Relaxed surfaces of Li2CaGeO4 (I-42m)

Miller indices refer to the conventional cell with roughly a = 5.1 Å, c = 6.6 Å. A slab's termination, or an adsorbate's site, needn't be the most stable one. Unless it was free, the lattice is the bulk crystal's, which may come from another functional.

A (110) slab (3 Ca, 3 Ge, 6 Li and 12 O atoms), relaxed in r2SCAN+rVV10:
24
Lattice="4.8734 0 0 -0.5149 4.8461 0 0 0 25.8905" pbc="T T F"
Li -0.109 2.405 7.556
O 0.729 0.902 7.899
O -0.2 3.17 9.209
Ge 0.007 0.072 9.259
O 3.148 0.258 9.378
Ca 2.116 2.307 9.405
O 0.686 0.736 10.772
Li 4.569 2.415 11.114
Li 1.938 4.805 11.131
O 2.804 3.105 11.484
O 2.597 0.672 12.945
Ge 2.15 2.377 12.945
O 0.405 2.641 12.945
Ca -0.51 4.843 12.945
O 2.804 3.105 14.406
Li 4.569 2.415 14.776
Li 1.938 4.805 14.76
O 0.686 0.736 15.119
O 3.148 0.258 16.513
Ca 2.116 2.307 16.486
Ge 0.007 0.072 16.632
O -0.2 3.17 16.681
O 0.729 0.902 17.991
Li -0.109 2.405 18.334

A (110) slab (5 Ca, 5 Ge, 10 Li and 20 O atoms), relaxed in r2SCAN+rVV10 with the first 12 atoms held:
40
Lattice="4.8734 0 0 -0.5149 4.8461 0 0 0 33.1374" pbc="T T F"
O 2.837 3.154 14.412
Li 2.437 0 14.757
Li -0.257 2.423 14.757
O 0.658 0.731 15.102
Ge 0 0 16.569
O 3.125 0.25 16.569
Ca 2.179 2.423 16.569
O -0.082 3.134 16.569
O 0.658 0.731 18.036
Li 2.437 0 18.38
Li -0.257 2.423 18.38
O 2.837 3.154 18.725
Li -0.082 2.44 7.557
O 0.753 0.935 7.899
O -0.177 3.203 9.209
Ge 0.031 0.106 9.259
O 3.172 0.292 9.382
Ca 2.142 2.342 9.411
O 0.711 0.77 10.77
Li 4.596 2.445 11.116
Li 1.958 4.841 11.137
O 2.835 3.144 11.494
Ca 0.013 0.014 12.931
O 0.434 2.673 12.939
O 2.616 0.711 12.956
Ge 2.178 2.418 12.957
Ca 0.013 0.014 20.206
O 2.616 0.711 20.182
Ge 2.178 2.418 20.181
O 0.434 2.673 20.198
O 2.835 3.144 21.644
Li 4.596 2.445 22.021
Li 1.958 4.841 22.001
O 0.711 0.77 22.368
Ca 2.142 2.342 23.726
O 3.172 0.292 23.755
Ge 0.031 0.106 23.879
O -0.177 3.203 23.929
O 0.753 0.935 25.238
Li -0.082 2.44 25.581
